Relaxed structures from a DFT study of an O vacancy holding one H in amorphous Ga2O3

They can include metastable forms and reference structures, such as a clean host or a free molecule. Learned potentials proposed many of the starting structures, and made any amorphous part.

A periodic cell (72 Ga, 1 H and 107 O atoms, charge -1), relaxed in HSE06:
180
Lattice="12.8044 0 0 0 12.8044 0 0 0 12.8044" pbc="T T T"
Ga 0.501 2.953 0.008
Ga 10.792 5.609 0.002
O 0.178 11.837 0.049
Ga 12.698 7.037 0.059
Ga 2.908 7.63 0.093
O 8.665 9.29 0.069
Ga 7.946 1.889 0.225
O 9.472 6.938 0.175
O 10.285 12.082 0.23
O 6.208 1.259 0.258
O 11.885 8.746 0.445
O 11.565 2.065 0.465
O 5.355 11.092 0.507
Ga 1.884 12.709 0.503
O 4.327 6.408 0.621
Ga 11.696 0.264 0.831
O 3.661 2.574 0.784
Ga 8.798 11.037 0.79
O 1.426 7.295 1.115
Ga 10.088 8.528 1.101
O 3.932 8.892 1.061
Ga 7.13 4.962 1.186
O 2.45 11.053 1.306
Ga 5.264 2.202 1.588
O 0.953 3.461 1.73
O 6.72 6.593 1.892
Ga 5.029 7.591 1.933
O 8.441 1.623 1.99
O 1.949 0.793 2.131
O 5.789 3.962 2.061
O 11.256 5.212 2.052
O 7.488 11.635 2.076
O 9.831 10.12 2.16
Ga 5.919 10.699 2.223
O 8.596 4.617 2.451
O 12.095 0.23 2.646
Ga 2.365 2.557 2.568
O 6.295 8.946 2.581
Ga 0.06 4.659 2.756
O 9.431 7.577 2.789
Ga 1.346 7.774 2.932
O 5.645 1.046 2.972
Ga 7.614 7.723 3
Ga 2.904 10.552 2.96
Ga 9.891 5.824 3.107
Ga 7.552 0.376 3.183
Ga 8.885 2.972 3.163
Ga 4.69 4.84 3.32
O 12.607 8.595 3.308
O 4.573 11.278 3.365
O 3.328 3.739 3.476
O 1.147 6.014 3.451
O 4.499 6.707 3.566
O 2.796 8.801 3.595
Ga 0.916 0.294 3.708
O 9.35 12.507 3.776
Ga 9.606 10.663 3.861
Ga 10.9 0.638 3.998
O 1.786 11.481 4.137
O 10.266 2.362 4.274
O 1.813 1.749 4.437
O 0.046 3.866 4.388
O 7.689 2.324 4.467
Ga 4.972 12.766 4.506
O 6.78 12.415 4.73
O 10.016 5.218 4.816
O 7.409 7.18 4.774
O 5.774 4.452 4.863
Ga 12.243 9.183 4.929
O 8.255 10.1 5.046
O 12.311 0.288 5.138
Ga 3.783 7.939 5.089
O 10.977 10.562 5.075
Ga 1.178 5.655 5.263
Ga 6.106 2.736 5.463
O 5.556 9.229 5.496
O 4.794 1.497 5.606
Ga 11.539 3.938 5.643
Ga 6.295 5.967 5.711
O 2.094 7.207 5.748
Ga 7.28 8.726 5.824
Ga 2.129 10.896 5.86
Ga 8.872 2.141 5.968
Ga 1.565 2.7 5.973
O 11.024 8.252 6.064
O 0.784 9.578 6.098
Ga 7.774 11.706 6.108
O 3.942 11.927 6.114
O 2.203 4.452 6.213
O 12.374 5.63 6.186
O 4.854 6.858 6.36
O 3.239 9.429 6.438
O 8.936 0.398 6.465
Ga 9.199 5.206 6.459
O 9.954 3.489 6.666
O 12.653 2.839 6.803
Ga 12.349 12.465 6.834
O 7.279 2.736 6.928
Ga 10.475 9.851 6.899
Ga 4.9 10.247 6.891
O 7.53 5.613 7.027
O 1.353 12.088 7.09
Ga 4.021 0.703 7.245
Ga 11.656 6.944 7.209
Ga 1.704 8.344 7.322
O 6.322 11.391 7.327
O 2.635 1.958 7.39
O 8.957 10.932 7.462
O 7.782 8.313 7.551
O 11.755 10.962 7.666
Ga 2.807 5.137 7.83
O 10.115 6.101 7.775
O 11.197 0.709 7.87
O 4.385 4.245 8.074
Ga 4.697 7.323 8.149
O 0.095 7.801 8.241
Ga 9.562 12.638 8.235
O 2.894 6.952 8.281
O 5.482 0.981 8.375
Ga 11.906 2.325 8.425
O 5.049 9.073 8.539
Ga 6.951 2.091 8.614
Ga 7.776 6.707 8.71
O 10.329 9.193 8.704
Ga 1.763 11.448 8.797
Ga 8.508 9.493 8.933
O 2.047 9.606 8.866
O 3.255 12.506 8.944
O 8.006 0.584 9.043
Ga 6.526 12.186 9.049
Ga 2.282 2.556 9.112
O 1.826 4.34 9.194
O 5.908 6.365 9.212
O 0.622 1.809 9.396
O 10.628 3.149 9.43
Ga 10.424 4.987 9.368
O 12.131 5.572 9.443
Ga 5.375 4.533 9.516
Ga 11.485 10.597 9.486
O 8.63 5.315 9.664
O 7.142 10.509 9.761
O 6.8 3.409 9.889
O 9.985 11.677 9.869
O 0.382 11.803 9.921
Ga 12.189 7.575 10.011
O 8.23 7.974 10.053
Ga 5.752 9.413 10.303
Ga 2.751 8.949 10.417
O 3.49 2.174 10.492
Ga 3.873 0.334 10.561
Ga 0.715 4.978 10.624
H 10.739 7.343 10.565
O 12.286 9.472 10.664
O 5.616 12.588 10.659
Ga 0.233 0.603 10.774
O 11.278 0.928 10.909
O 4.157 10.101 10.911
O 3.504 7.404 11.127
Ga 7.984 4.47 11.197
O 4.679 4.739 11.212
O 0.744 6.87 11.174
Ga 9.655 12.74 11.368
Ga 10.755 2.68 11.47
O 12.306 3.802 11.524
O 9.054 1.704 11.637
O 6.132 8.223 11.652
O 9.834 4.376 11.8
Ga 5.206 6.532 11.753
Ga 8.013 7.747 11.902
Ga 3.498 3.475 11.957
O 1.856 4.204 12.001
O 1.907 9.415 12.049
O 3.179 12.318 12.037
O 7.087 5.948 12.059
O 1.202 1.326 12.183
O 8.008 12.03 12.168
Ga 0.129 10.033 12.314
Ga 6.244 12.351 12.355
Ga 3.642 10.498 12.723
O 7.464 3.62 12.783

A periodic cell (72 Ga and 108 O atoms), relaxed in r2SCAN:
180
Lattice="12.8044 0 0 0 12.8044 0 0 0 12.8044" pbc="T T T"
Ga 0.385 2.975 0.053
O 7.5 3.742 0.11
Ga 3.028 7.794 0.147
O 8.647 9.257 0.085
O 0.166 11.87 0.058
O 10.296 12.07 0.223
O 6.296 1.344 0.287
Ga 8.034 2.006 0.302
Ga 0.135 7.215 0.276
O 11.474 2.08 0.381
O 11.904 8.752 0.463
O 5.398 11.228 0.533
Ga 1.872 12.766 0.516
O 4.36 6.51 0.661
Ga 11.669 0.289 0.848
Ga 8.8 11.024 0.8
O 3.622 2.506 0.864
O 11.974 5.815 0.87
Ga 10.084 8.464 1.068
O 4.044 9.041 1.11
O 1.631 7.439 1.257
O 2.448 11.087 1.29
Ga 7.076 4.917 1.444
Ga 5.257 2.181 1.612
O 6.81 6.698 1.74
O 0.804 3.415 1.772
O 8.655 1.709 2.007
Ga 5.107 7.663 1.959
O 1.952 0.82 2.149
O 5.603 3.991 2.079
O 7.55 11.749 2.083
O 9.803 10.063 2.172
Ga 5.994 10.785 2.236
O 10.737 4.336 2.542
O 12.112 0.279 2.646
Ga 2.255 2.621 2.645
Ga 12.583 4.661 2.637
O 6.376 9.019 2.603
O 9.506 7.488 2.722
O 8.267 4.652 2.871
Ga 7.687 7.768 2.946
Ga 2.946 10.548 2.933
O 5.704 1.111 3.022
Ga 9.303 3.081 3.087
Ga 1.349 7.835 3.079
Ga 9.756 5.746 3.246
Ga 7.653 0.513 3.258
O 12.71 8.894 3.254
Ga 4.558 4.851 3.376
O 0.702 6.144 3.413
O 4.601 11.309 3.352
O 3 4.041 3.462
O 4.596 6.735 3.589
O 2.865 8.818 3.629
Ga 0.965 0.269 3.708
O 9.395 12.513 3.796
Ga 9.589 10.666 3.86
Ga 10.961 0.587 4.065
O 1.827 11.458 4.142
O 1.861 1.75 4.434
O 7.796 2.24 4.422
O 0.089 3.923 4.379
O 10.378 2.309 4.463
Ga 5.003 12.752 4.513
O 7.419 7.181 4.705
O 6.812 12.404 4.733
O 5.684 4.388 4.87
Ga 12.238 9.255 4.91
O 10.076 5.329 4.994
O 12.397 0.216 5.148
Ga 1.105 5.535 5.134
Ga 3.801 7.924 5.092
O 8.251 10.08 5.052
O 10.947 10.592 5.109
Ga 6.185 2.658 5.351
O 5.519 9.201 5.505
O 4.799 1.481 5.595
Ga 11.534 3.881 5.628
Ga 6.285 5.949 5.601
O 2.039 7.159 5.632
Ga 7.257 8.701 5.792
Ga 2.135 10.874 5.872
Ga 8.918 2.098 5.961
Ga 1.597 2.685 5.978
O 11.033 8.257 6.034
O 0.75 9.564 6.15
Ga 7.775 11.675 6.124
O 3.939 11.886 6.128
O 2.203 4.452 6.218
O 12.443 5.522 6.322
O 4.828 6.796 6.347
O 8.965 0.344 6.485
O 3.212 9.382 6.483
Ga 9.169 5.13 6.569
O 12.674 2.762 6.747
O 9.954 3.445 6.744
O 7.28 2.718 6.899
Ga 10.477 9.839 6.915
Ga 4.884 10.242 6.905
Ga 12.372 12.478 6.873
O 7.475 5.618 6.97
Ga 11.617 6.906 7.111
O 1.365 12.064 7.118
Ga 4 0.68 7.236
Ga 1.671 8.311 7.286
O 6.322 11.373 7.335
O 2.607 1.913 7.395
O 7.73 8.288 7.531
O 8.958 10.874 7.501
O 11.748 10.962 7.686
O 10.16 6.057 7.848
O 11.223 0.728 7.906
Ga 2.511 5.216 7.859
Ga 4.628 7.326 8.108
Ga 9.568 12.644 8.247
O 2.81 6.989 8.261
O 0.074 7.574 8.301
O 5.451 0.969 8.375
Ga 12.004 2.349 8.41
O 3.863 4.067 8.466
Ga 6.917 2.088 8.584
O 4.995 9.059 8.568
Ga 7.61 6.672 8.677
O 10.374 9.124 8.751
Ga 1.757 11.432 8.826
Ga 8.502 9.448 8.912
O 1.934 9.568 8.902
O 8.002 0.598 9.043
O 3.278 12.445 8.955
Ga 2.381 2.726 9.088
O 5.746 6.258 9.146
Ga 6.525 12.184 9.057
O 1.394 4.459 9.185
O 0.717 1.846 9.406
O 10.846 3.323 9.424
Ga 10.201 5.044 9.45
O 8.373 5.169 9.495
Ga 11.474 10.639 9.502
Ga 5.193 4.473 9.605
O 7.144 10.499 9.752
O 6.61 3.32 9.942
O 9.968 11.673 9.876
Ga 12.207 7.723 10.029
O 8.191 7.918 9.999
O 0.358 11.776 9.967
Ga 5.737 9.447 10.315
Ga 2.758 8.982 10.425
Ga 3.878 0.36 10.541
O 3.468 2.196 10.547
O 11.089 6.314 10.475
Ga 0.238 0.64 10.75
O 12.149 9.442 10.733
O 5.629 12.622 10.673
O 11.257 0.961 10.807
Ga 0.844 5.013 10.865
O 4.136 10.151 10.933
O 3.481 7.423 11.147
Ga 7.787 4.445 11.158
O 4.624 4.734 11.337
O 0.651 6.853 11.271
Ga 10.709 2.674 11.387
Ga 9.628 12.742 11.373
O 9.007 1.703 11.621
O 12.211 4.031 11.616
O 9.667 4.289 11.569
O 6.107 8.287 11.675
Ga 5.206 6.555 11.779
O 7.034 6.002 11.863
Ga 7.982 7.737 11.862
O 1.854 9.392 12.047
O 3.157 12.38 12.033
Ga 3.51 3.409 12.06
O 1.866 4.16 12.124
O 8.028 11.957 12.122
O 1.131 1.372 12.207
Ga 10.738 5.609 12.281
Ga 0.13 10.085 12.353
Ga 6.316 12.447 12.355
Ga 3.716 10.629 12.744
O 9.552 6.947 12.785

A periodic cell (72 Ga, 1 H and 107 O atoms, charge +1), relaxed in r2SCAN:
180
Lattice="12.8044 0 0 0 12.8044 0 0 0 12.8044" pbc="T T T"
Ga 0.446 2.959 0.016
O 7.806 3.723 0
O 0.127 11.741 0.114
O 6.307 1.37 0.248
Ga 8.077 1.945 0.243
O 8.508 9.344 0.16
O 10.266 12.164 0.243
Ga 2.91 7.629 0.31
O 11.504 2.144 0.416
O 5.345 11.128 0.471
Ga 1.84 12.603 0.519
O 11.816 8.728 0.691
Ga 11.715 0.32 0.813
O 3.716 2.466 0.836
Ga 8.761 11.152 0.818
O 4.373 6.373 0.854
Ga 12.563 7.069 1.057
Ga 9.99 8.624 1.086
O 4.032 8.903 1.121
Ga 7.326 5.04 1.183
O 2.435 10.935 1.289
O 1.521 7.31 1.45
Ga 5.367 2.268 1.611
O 6.939 6.75 1.75
O 0.965 3.337 1.775
O 8.521 1.71 2.026
O 5.936 4.04 1.968
Ga 5.158 7.638 2.019
O 2.023 0.667 2.147
O 7.463 11.78 2.075
O 9.761 10.215 2.189
Ga 5.93 10.773 2.194
O 11.826 5.825 2.322
O 8.871 4.702 2.399
Ga 2.458 2.436 2.521
O 12.134 0.286 2.625
O 6.362 9.045 2.639
O 9.546 7.63 2.688
Ga 0.423 4.687 2.837
O 5.731 1.187 3.048
Ga 7.741 7.856 2.962
Ga 2.958 10.576 2.962
Ga 10.139 5.926 3.063
Ga 7.596 0.489 3.234
Ga 9.037 3.056 3.188
Ga 4.721 4.836 3.188
Ga 1.583 7.71 3.313
O 4.594 11.377 3.337
O 3.469 3.616 3.397
O 12.72 8.387 3.431
O 1.634 5.89 3.595
Ga 0.951 0.263 3.713
O 4.81 6.667 3.661
O 3.007 8.838 3.707
O 9.385 12.62 3.833
Ga 9.594 10.773 3.897
Ga 10.973 0.72 4
O 1.772 11.415 4.139
O 10.517 2.513 4.189
O 1.889 1.702 4.429
Ga 4.978 0.013 4.519
O 7.816 2.394 4.503
O 0.228 3.903 4.455
O 7.484 7.296 4.709
O 5.791 4.428 4.763
O 10.136 5.277 4.769
O 6.796 12.495 4.767
Ga 12.19 9.184 4.918
O 12.351 0.245 5.146
O 8.236 10.169 5.076
O 10.972 10.585 5.099
Ga 3.836 8.083 5.257
Ga 6.098 2.743 5.391
Ga 1.241 5.604 5.385
Ga 6.192 6.08 5.396
Ga 11.536 3.835 5.534
O 5.503 9.275 5.54
O 4.786 1.516 5.636
O 2.049 7.274 5.775
Ga 7.248 8.784 5.804
Ga 2.094 10.895 5.883
Ga 1.602 2.682 5.953
O 10.875 8.247 5.999
Ga 8.767 2.159 6.121
O 0.714 9.578 6.108
Ga 7.745 11.749 6.144
O 3.935 11.931 6.108
O 12.389 5.56 6.223
Ga 9.163 5.223 6.318
O 2.253 4.436 6.358
O 4.828 6.859 6.36
O 8.924 0.411 6.533
O 9.895 3.517 6.612
O 3.187 9.472 6.561
O 12.654 2.772 6.719
O 7.467 5.669 6.766
Ga 12.346 12.377 6.84
Ga 10.443 9.822 6.941
Ga 4.858 10.321 6.949
O 7.172 2.747 6.975
Ga 11.558 6.917 7.05
O 1.335 12.011 7.17
Ga 3.97 0.683 7.26
O 2.595 1.914 7.399
Ga 1.584 8.36 7.358
O 6.327 11.397 7.375
O 8.936 10.925 7.498
O 7.702 8.321 7.57
O 11.732 10.883 7.725
O 10.11 6.013 7.765
O 11.223 0.652 7.878
Ga 2.6 5.171 8.029
Ga 4.616 7.351 8.13
O 12.729 7.71 8.176
O 2.835 6.978 8.349
Ga 9.559 12.662 8.284
O 5.402 0.95 8.438
Ga 12.059 2.243 8.375
Ga 7.545 6.623 8.45
O 3.991 4.02 8.479
O 5.043 9.078 8.512
Ga 6.855 2.06 8.651
O 10.236 9.131 8.777
Ga 8.407 9.589 8.88
Ga 1.758 11.308 8.882
O 3.27 12.353 8.948
O 1.852 9.446 8.965
O 7.963 0.578 9.083
Ga 2.35 2.673 9.116
O 5.785 6.277 9.11
Ga 6.479 12.175 9.111
Ga 10.089 4.814 9.233
O 0.745 1.687 9.338
O 10.746 3.144 9.258
O 1.498 4.38 9.289
O 8.307 5.245 9.405
Ga 5.263 4.486 9.633
Ga 11.471 10.622 9.563
O 7.053 10.455 9.823
O 9.937 11.662 9.894
O 6.683 3.331 9.976
Ga 12.142 7.639 9.985
H 9.318 7.771 9.957
O 0.346 11.699 10
O 8.356 7.896 10.081
Ga 5.546 9.434 10.316
O 0.994 6.98 10.532
Ga 2.364 8.453 10.49
Ga 3.798 0.283 10.557
O 3.423 2.127 10.576
O 5.544 12.523 10.705
Ga 0.268 0.584 10.754
O 11.301 0.929 10.84
O 12.039 9.382 10.81
O 3.894 9.864 10.914
Ga 0.876 5.144 10.995
Ga 7.881 4.471 11.105
O 9.863 4.53 11.235
O 12.456 3.66 11.277
Ga 10.821 2.713 11.361
O 4.722 4.662 11.385
O 3.458 7.189 11.369
Ga 9.663 12.795 11.36
O 9.1 1.786 11.567
Ga 10.765 6.185 11.589
O 6.091 8.178 11.561
Ga 5.151 6.47 11.925
Ga 3.516 3.38 12.045
O 7.071 5.95 12.042
Ga 7.888 7.786 11.995
O 3.081 12.223 11.999
O 8.007 12.099 12.148
O 1.93 4.232 12.222
O 1.761 9.164 12.169
O 1.118 1.265 12.269
Ga 0.084 9.926 12.429
Ga 6.247 12.439 12.385
O 12.354 5.917 12.478
O 9.572 7.076 12.69
Ga 3.635 10.439 12.682

A periodic cell (72 Ga, 1 H and 107 O atoms, charge +1), relaxed in HSE06:
180
Lattice="12.8044 0 0 0 12.8044 0 0 0 12.8044" pbc="T T T"
Ga 0.45 2.942 0.012
O 0.131 11.726 0.133
O 8.509 9.335 0.161
O 10.271 12.152 0.247
O 6.319 1.364 0.258
Ga 8.076 1.959 0.253
Ga 2.915 7.642 0.315
O 11.519 2.121 0.415
O 5.362 11.133 0.476
Ga 1.841 12.595 0.517
O 11.81 8.725 0.695
Ga 11.72 0.303 0.823
O 3.727 2.467 0.824
O 4.376 6.384 0.844
Ga 8.765 11.139 0.818
Ga 12.572 7.075 1.058
Ga 9.985 8.615 1.086
O 4.04 8.905 1.127
Ga 7.329 5.03 1.189
O 2.458 10.94 1.296
O 1.527 7.312 1.455
Ga 5.364 2.26 1.614
O 0.972 3.353 1.765
O 6.939 6.735 1.751
O 8.517 1.712 2.032
O 5.947 4.026 1.973
Ga 5.162 7.627 2.019
O 2.007 0.672 2.14
O 7.471 11.765 2.079
O 9.747 10.199 2.197
Ga 5.937 10.763 2.196
O 11.829 5.83 2.315
O 8.881 4.687 2.396
Ga 2.447 2.436 2.513
O 12.133 0.279 2.633
O 6.369 9.034 2.627
O 9.537 7.612 2.676
Ga 0.42 4.691 2.835
O 5.737 1.17 3.04
Ga 7.737 7.841 2.958
Ga 2.968 10.578 2.971
Ga 10.143 5.915 3.054
Ga 7.598 0.477 3.225
Ga 9.036 3.048 3.197
Ga 4.735 4.817 3.192
Ga 1.586 7.709 3.315
O 4.606 11.372 3.341
O 3.494 3.588 3.374
O 12.734 8.397 3.445
O 1.625 5.893 3.6
O 4.827 6.641 3.645
Ga 0.949 0.262 3.713
O 3.01 8.835 3.712
O 9.389 12.617 3.833
Ga 9.588 10.771 3.899
Ga 10.975 0.714 4.005
O 1.791 11.425 4.147
O 10.516 2.503 4.188
O 1.864 1.714 4.422
O 0.215 3.912 4.449
Ga 4.996 0.011 4.518
O 7.816 2.406 4.513
O 7.47 7.309 4.707
O 5.785 4.425 4.777
O 10.131 5.274 4.761
O 6.808 12.499 4.768
Ga 12.191 9.187 4.928
O 12.348 0.227 5.149
O 8.234 10.175 5.086
O 10.961 10.572 5.098
Ga 3.818 8.108 5.277
Ga 6.103 2.746 5.404
Ga 1.235 5.611 5.386
Ga 6.18 6.088 5.381
Ga 11.533 3.837 5.528
O 4.8 1.509 5.634
O 5.498 9.284 5.552
O 2.042 7.283 5.778
Ga 7.24 8.792 5.803
Ga 2.09 10.902 5.892
Ga 1.595 2.683 5.954
O 10.886 8.254 6.013
Ga 8.761 2.158 6.126
O 0.715 9.584 6.114
O 3.939 11.935 6.12
O 12.381 5.567 6.21
Ga 7.746 11.754 6.151
Ga 9.167 5.221 6.312
O 4.828 6.88 6.345
O 2.235 4.438 6.362
O 8.919 0.414 6.541
O 9.891 3.516 6.597
O 3.183 9.483 6.567
O 12.649 2.775 6.712
O 7.473 5.677 6.746
Ga 12.345 12.382 6.85
Ga 10.441 9.828 6.944
O 7.172 2.742 6.982
Ga 4.858 10.331 6.954
Ga 11.559 6.916 7.05
O 1.329 12.004 7.182
Ga 3.975 0.689 7.257
O 2.597 1.916 7.396
Ga 1.577 8.362 7.365
O 6.328 11.404 7.378
O 8.933 10.928 7.502
O 7.693 8.32 7.567
O 11.721 10.892 7.728
O 10.116 6.004 7.755
O 11.219 0.658 7.877
Ga 2.592 5.165 8.032
Ga 4.611 7.355 8.118
O 12.729 7.705 8.177
O 2.837 6.969 8.332
Ga 9.558 12.662 8.287
O 5.401 0.949 8.439
Ga 12.052 2.251 8.367
Ga 7.54 6.619 8.43
O 3.984 4.023 8.482
O 5.031 9.079 8.512
Ga 6.85 2.059 8.656
O 10.226 9.144 8.776
Ga 8.396 9.587 8.874
Ga 1.755 11.306 8.893
O 1.858 9.443 8.974
O 3.259 12.356 8.963
O 7.959 0.582 9.08
Ga 2.347 2.668 9.115
O 5.782 6.275 9.081
Ga 6.482 12.178 9.113
Ga 10.094 4.831 9.238
O 0.735 1.695 9.331
O 10.76 3.169 9.255
O 1.497 4.371 9.29
O 8.316 5.269 9.406
Ga 5.259 4.495 9.624
Ga 11.458 10.617 9.563
O 7.04 10.452 9.81
O 9.943 11.675 9.897
O 6.689 3.355 9.956
Ga 12.151 7.632 9.984
H 9.321 7.787 9.951
O 0.34 11.7 10.001
O 8.363 7.911 10.078
Ga 5.537 9.431 10.313
O 0.998 6.967 10.522
Ga 2.354 8.456 10.506
Ga 3.801 0.282 10.562
O 3.421 2.124 10.571
Ga 0.258 0.589 10.739
O 5.55 12.535 10.708
O 11.295 0.936 10.836
O 12.04 9.378 10.805
O 3.897 9.864 10.934
Ga 0.874 5.135 10.994
Ga 7.879 4.488 11.1
O 9.856 4.529 11.231
O 12.442 3.67 11.299
Ga 10.821 2.711 11.364
O 4.716 4.672 11.371
O 3.457 7.203 11.375
Ga 9.668 12.793 11.373
O 6.093 8.171 11.543
O 9.11 1.779 11.592
Ga 10.761 6.173 11.601
Ga 5.149 6.475 11.923
Ga 3.521 3.379 12.036
O 7.069 5.956 12.036
Ga 7.89 7.789 11.98
O 3.098 12.229 12.013
O 1.927 4.21 12.205
O 1.746 9.154 12.177
O 8.015 12.087 12.152
O 1.113 1.249 12.257
Ga 0.076 9.919 12.43
Ga 6.26 12.44 12.383
O 12.357 5.938 12.473
O 9.57 7.081 12.678
Ga 3.659 10.451 12.695
O 7.8 3.73 12.794

A periodic cell (72 Ga, 1 H and 107 O atoms, charge +1), relaxed in r2SCAN:
180
Lattice="12.8044 0 0 0 12.8044 0 0 0 12.8044" pbc="T T T"
Ga 0.443 2.981 0.025
O 8.531 9.379 0.057
O 0.127 11.761 0.107
O 6.321 1.404 0.25
Ga 8.094 1.962 0.231
O 10.267 12.176 0.242
Ga 2.907 7.631 0.296
O 11.504 2.161 0.417
O 5.338 11.153 0.448
Ga 1.843 12.619 0.523
O 11.802 8.722 0.648
Ga 11.712 0.336 0.81
O 3.715 2.466 0.835
O 4.355 6.378 0.844
Ga 8.758 11.149 0.78
Ga 12.548 7.058 1.011
Ga 9.96 8.614 1.011
O 4.013 8.921 1.117
Ga 7.337 5.044 1.161
O 2.43 10.953 1.28
O 1.501 7.316 1.419
Ga 5.366 2.286 1.616
O 0.973 3.345 1.78
O 6.9 6.72 1.753
O 8.534 1.714 2.016
O 5.945 4.053 1.956
Ga 5.144 7.649 1.997
O 7.466 11.779 2.053
O 2.031 0.677 2.152
O 9.737 10.192 2.158
Ga 5.931 10.773 2.164
O 11.819 5.824 2.29
O 8.873 4.704 2.41
Ga 2.466 2.447 2.526
O 12.136 0.303 2.625
O 9.536 7.616 2.627
O 6.372 9.045 2.604
Ga 0.411 4.698 2.823
Ga 7.736 7.834 2.92
Ga 2.96 10.583 2.947
O 5.743 1.185 3.037
Ga 10.142 5.93 3.057
Ga 7.602 0.484 3.213
Ga 9.037 3.055 3.186
Ga 4.733 4.867 3.184
Ga 1.57 7.713 3.281
O 4.6 11.38 3.315
O 3.521 3.6 3.392
O 12.7 8.374 3.42
O 1.636 5.892 3.567
O 4.744 6.707 3.64
Ga 0.954 0.269 3.708
O 2.974 8.855 3.694
O 9.393 12.618 3.816
Ga 9.59 10.772 3.857
Ga 10.977 0.72 4.007
O 1.778 11.425 4.129
O 10.505 2.51 4.216
O 1.877 1.718 4.421
O 0.217 3.918 4.442
Ga 4.991 0.01 4.501
O 7.82 2.394 4.5
O 7.476 7.286 4.672
O 5.812 4.451 4.756
O 10.156 5.308 4.779
O 6.808 12.489 4.755
Ga 12.195 9.169 4.914
O 12.349 0.215 5.149
O 8.264 10.177 5.077
O 10.963 10.574 5.085
Ga 3.852 8.048 5.196
Ga 6.104 2.751 5.375
Ga 1.258 5.6 5.359
Ga 11.534 3.844 5.53
Ga 6.243 6.066 5.458
O 5.478 9.285 5.483
O 4.794 1.518 5.614
O 2.055 7.273 5.748
Ga 7.222 8.793 5.732
Ga 2.112 10.89 5.864
Ga 1.601 2.679 5.954
O 10.884 8.235 6.009
Ga 8.775 2.17 6.12
O 0.714 9.586 6.095
Ga 7.748 11.751 6.144
O 3.938 11.93 6.093
O 12.419 5.55 6.23
O 2.258 4.433 6.349
Ga 9.18 5.271 6.331
O 4.841 6.858 6.343
O 8.937 0.411 6.531
O 3.19 9.462 6.548
O 9.892 3.546 6.624
O 12.646 2.761 6.701
O 7.498 5.704 6.807
Ga 12.341 12.303 6.828
Ga 10.387 9.835 6.867
Ga 4.863 10.303 6.929
O 7.177 2.754 6.967
Ga 11.607 6.908 7.049
Ga 3.982 0.69 7.235
O 1.332 11.983 7.167
Ga 1.61 8.369 7.338
O 2.597 1.908 7.386
O 6.327 11.386 7.361
O 7.648 8.334 7.472
O 8.927 10.902 7.528
O 10.154 6.025 7.798
O 11.697 10.811 7.751
O 11.249 0.587 7.888
Ga 2.582 5.187 8.019
Ga 4.622 7.342 8.113
O 12.747 7.736 8.179
Ga 12.069 2.201 8.349
O 2.833 6.989 8.319
Ga 9.55 12.642 8.287
O 5.42 0.958 8.399
O 3.955 4.011 8.491
O 5.046 9.067 8.512
Ga 6.866 2.072 8.649
Ga 7.543 6.674 8.557
O 10.117 9.054 8.713
Ga 8.233 9.515 8.862
Ga 1.825 11.314 8.868
O 3.312 12.371 8.934
H 10.051 8.122 8.972
O 1.863 9.461 8.958
O 7.967 0.574 9.077
Ga 2.371 2.705 9.096
O 5.746 6.247 9.107
Ga 6.451 12.197 9.1
O 10.739 3.072 9.241
Ga 10.037 4.721 9.166
O 0.766 1.71 9.32
O 1.477 4.403 9.278
O 8.259 5.133 9.326
Ga 5.241 4.47 9.644
Ga 11.614 10.799 9.614
O 6.994 10.499 9.835
O 8.155 7.889 9.929
O 9.982 11.656 9.899
O 6.64 3.293 10.006
Ga 12.226 7.658 10.012
O 0.427 11.769 9.992
Ga 5.535 9.414 10.333
O 1.052 6.996 10.548
Ga 2.401 8.489 10.487
Ga 3.795 0.311 10.56
O 3.406 2.145 10.578
O 5.547 12.604 10.704
Ga 0.314 0.653 10.765
O 12.063 9.443 10.768
O 11.334 0.918 10.857
O 3.882 9.895 10.894
Ga 0.872 5.15 10.992
Ga 7.882 4.479 11.075
O 9.893 4.579 11.148
Ga 10.835 2.721 11.339
O 12.472 3.64 11.258
Ga 9.674 0.001 11.357
O 4.701 4.668 11.392
O 3.481 7.217 11.357
Ga 10.754 6.26 11.493
O 9.122 1.803 11.55
O 6.054 8.22 11.644
Ga 7.905 7.817 11.808
Ga 5.161 6.479 11.923
O 7.064 5.955 11.981
O 3.062 12.234 11.98
Ga 3.503 3.393 12.055
O 8.009 12.142 12.134
O 1.921 4.256 12.234
O 1.762 9.187 12.161
O 1.142 1.298 12.29
O 12.326 5.917 12.427
Ga 0.086 9.94 12.434
Ga 6.248 12.474 12.377
O 9.541 7.093 12.608
Ga 3.625 10.453 12.672
O 7.876 3.751 12.788
